Relaxed surfaces of WPt3 (P-6m2)

Miller indices refer to the conventional cell with roughly a = 2.8 Å, c = 9.2 Å. A slab's termination, or an adsorbate's site, needn't be the most stable one. Unless it was free, the lattice is the bulk crystal's, which may come from another functional.

A (0001) slab (3 Pt and 1 W atoms), relaxed in r2SCAN with the first 2 atoms held:
4
Lattice="2.8048 0 0 -1.4024 2.4291 0 0 0 21.4205" pbc="T T F"
Pt 0 1.619 6.11
W 0 0 8.272
Pt 0 1.619 10.411
Pt 0 0 12.775

A (0001) slab with H added as an adsorbate (1 H, 21 Pt and 7 W atoms), relaxed in r2SCAN with the first 14 atoms held:
29
Lattice="-1.4024 7.2872 0 -7.0121 2.4291 0 0 0 21.4205" pbc="T T F"
Pt -2.805 1.619 6.11
Pt -7.012 4.048 6.11
Pt -4.207 4.048 6.11
Pt -1.402 4.048 6.11
Pt -5.61 6.478 6.11
Pt -2.805 6.478 6.11
Pt -7.012 8.907 6.11
W 0 0 8.272
W -4.207 2.429 8.272
W -1.402 2.429 8.272
W -5.61 4.858 8.272
W -2.805 4.858 8.272
W -7.012 7.287 8.272
W -4.207 7.287 8.272
Pt -2.804 1.62 10.417
Pt -7.012 4.049 10.406
Pt -1.406 4.045 10.409
Pt -4.208 4.054 10.409
Pt -5.609 6.476 10.417
Pt -2.8 6.476 10.409
Pt -7.013 8.907 10.417
Pt -0.02 0.014 12.764
Pt -1.378 2.441 12.764
Pt -4.205 2.48 12.798
Pt -5.609 4.832 12.764
Pt -2.803 4.858 12.764
Pt -7.055 7.262 12.798
Pt -4.161 7.261 12.798
H -5.61 8.094 13.553

A (0001) slab with H added as an adsorbate (1 H, 21 Pt and 7 W atoms), relaxed in r2SCAN with the first 14 atoms held:
29
Lattice="-1.4024 7.2872 0 -7.0121 2.4291 0 0 0 21.4205" pbc="T T F"
Pt -2.805 1.619 6.11
Pt -7.012 4.048 6.11
Pt -4.207 4.048 6.11
Pt -1.402 4.048 6.11
Pt -5.61 6.478 6.11
Pt -2.805 6.478 6.11
Pt -7.012 8.907 6.11
W 0 0 8.272
W -4.207 2.429 8.272
W -1.402 2.429 8.272
W -5.61 4.858 8.272
W -2.805 4.858 8.272
W -7.012 7.287 8.272
W -4.207 7.287 8.272
Pt -2.805 1.619 10.418
Pt -7.011 4.047 10.411
Pt -4.207 4.05 10.411
Pt -1.403 4.052 10.41
Pt -5.611 6.477 10.411
Pt -2.802 6.476 10.41
Pt -7.015 8.905 10.41
Pt -4.246 2.451 12.802
Pt -1.365 2.451 12.802
Pt -5.61 4.858 12.766
Pt -2.806 4.883 12.764
Pt -4.207 7.243 12.802
Pt -7.033 7.273 12.764
Pt -8.392 9.705 12.764
H -2.805 1.619 13.583

A (0001) slab with H added as an adsorbate (1 H, 21 Pt and 7 W atoms), relaxed in r2SCAN with the first 14 atoms held:
29
Lattice="-1.4024 7.2872 0 -7.0121 2.4291 0 0 0 21.4205" pbc="T T F"
Pt -2.805 1.619 6.11
Pt -7.012 4.048 6.11
Pt -4.207 4.048 6.11
Pt -1.402 4.048 6.11
Pt -5.61 6.478 6.11
Pt -2.805 6.478 6.11
Pt -7.012 8.907 6.11
W 0 0 8.272
W -4.207 2.429 8.272
W -1.402 2.429 8.272
W -5.61 4.858 8.272
W -2.805 4.858 8.272
W -7.012 7.287 8.272
W -4.207 7.287 8.272
Pt -2.808 1.619 10.408
Pt -1.4 4.046 10.408
Pt -7.013 4.072 10.424
Pt -4.207 4.051 10.408
Pt -5.61 6.478 10.405
Pt -2.825 6.465 10.424
Pt -6.991 8.896 10.424
Pt 0 0 12.81
Pt -4.196 2.432 12.759
Pt -1.411 2.437 12.759
Pt -2.808 4.847 12.759
Pt -5.606 4.868 12.758
Pt -7.006 7.279 12.758
Pt -4.218 7.286 12.758
H 0 0 14.344

A (0001) slab with OH added as an adsorbate (1 H, 1 O, 21 Pt and 7 W atoms), relaxed in r2SCAN with the first 14 atoms held:
30
Lattice="-1.4024 7.2872 0 -7.0121 2.4291 0 0 0 21.4205" pbc="T T F"
Pt 0 0 6.13
Pt -4.207 2.429 6.13
Pt -1.402 2.429 6.13
Pt -5.61 4.858 6.13
Pt -2.805 4.858 6.13
Pt -7.012 7.287 6.13
Pt -4.207 7.287 6.13
Pt -2.805 1.619 8.496
Pt -7.012 4.048 8.496
Pt -4.207 4.048 8.496
Pt -1.402 4.048 8.496
Pt -5.61 6.478 8.496
Pt -2.805 6.478 8.496
Pt -7.012 8.907 8.496
W -4.203 2.424 10.641
W -1.406 2.431 10.624
W -5.608 4.861 10.624
W -7.01 7.292 10.644
W -4.212 7.288 10.638
W -1.401 7.281 10.617
W -2.808 4.858 10.656
Pt -2.816 1.628 12.793
Pt -4.194 4.044 12.795
Pt -7.01 4.052 12.765
Pt -1.403 4.065 12.796
Pt -5.598 6.489 12.795
Pt -2.817 6.466 12.788
Pt -7.01 8.888 12.79
O -6.997 3.848 14.781
H -7.04 4.715 15.202

A (0001) slab with OH added as an adsorbate (1 H, 1 O, 21 Pt and 7 W atoms), relaxed in r2SCAN with the first 14 atoms held:
30
Lattice="-1.4024 7.2872 0 -7.0121 2.4291 0 0 0 21.4205" pbc="T T F"
Pt 0 0 6.13
Pt -4.207 2.429 6.13
Pt -1.402 2.429 6.13
Pt -5.61 4.858 6.13
Pt -2.805 4.858 6.13
Pt -7.012 7.287 6.13
Pt -4.207 7.287 6.13
Pt -2.805 1.619 8.496
Pt -7.012 4.048 8.496
Pt -4.207 4.048 8.496
Pt -1.402 4.048 8.496
Pt -5.61 6.478 8.496
Pt -2.805 6.478 8.496
Pt -7.012 8.907 8.496
W -4.194 2.418 10.626
W -1.403 2.423 10.649
W -5.606 4.875 10.607
W -7.024 7.287 10.643
W -4.2 7.294 10.641
W -1.416 7.281 10.628
W -2.803 4.849 10.655
Pt -2.792 1.621 12.808
Pt -1.415 4.035 12.813
Pt -6.961 4.066 12.771
Pt -4.251 4.055 12.771
Pt -5.601 6.528 12.772
Pt -2.807 6.474 12.799
Pt -7.033 8.862 12.764
O -5.606 3.855 14.576
H -5.609 4.643 15.133

A (0001) slab with OH added as an adsorbate (1 H, 1 O, 21 Pt and 7 W atoms), relaxed in r2SCAN with the first 14 atoms held:
30
Lattice="-1.4024 7.2872 0 -7.0121 2.4291 0 0 0 21.4205" pbc="T T F"
Pt 0 0 6.13
Pt -4.207 2.429 6.13
Pt -1.402 2.429 6.13
Pt -5.61 4.858 6.13
Pt -2.805 4.858 6.13
Pt -7.012 7.287 6.13
Pt -4.207 7.287 6.13
Pt -2.805 1.619 8.496
Pt -7.012 4.048 8.496
Pt -4.207 4.048 8.496
Pt -1.402 4.048 8.496
Pt -5.61 6.478 8.496
Pt -2.805 6.478 8.496
Pt -7.012 8.907 8.496
W -1.399 2.447 10.618
W -7.012 7.287 10.641
W -4.224 7.281 10.618
W -8.401 9.705 10.618
W -4.206 2.432 10.655
W -5.607 4.856 10.655
W -2.808 4.857 10.655
Pt -2.804 1.631 12.76
Pt -7.003 4.042 12.76
Pt -4.207 4.048 12.82
Pt -1.398 4.056 12.797
Pt -5.618 6.478 12.797
Pt -2.815 6.473 12.76
Pt -7.008 8.899 12.797
O -1.402 0.81 14.455
H -1.402 0.81 15.419
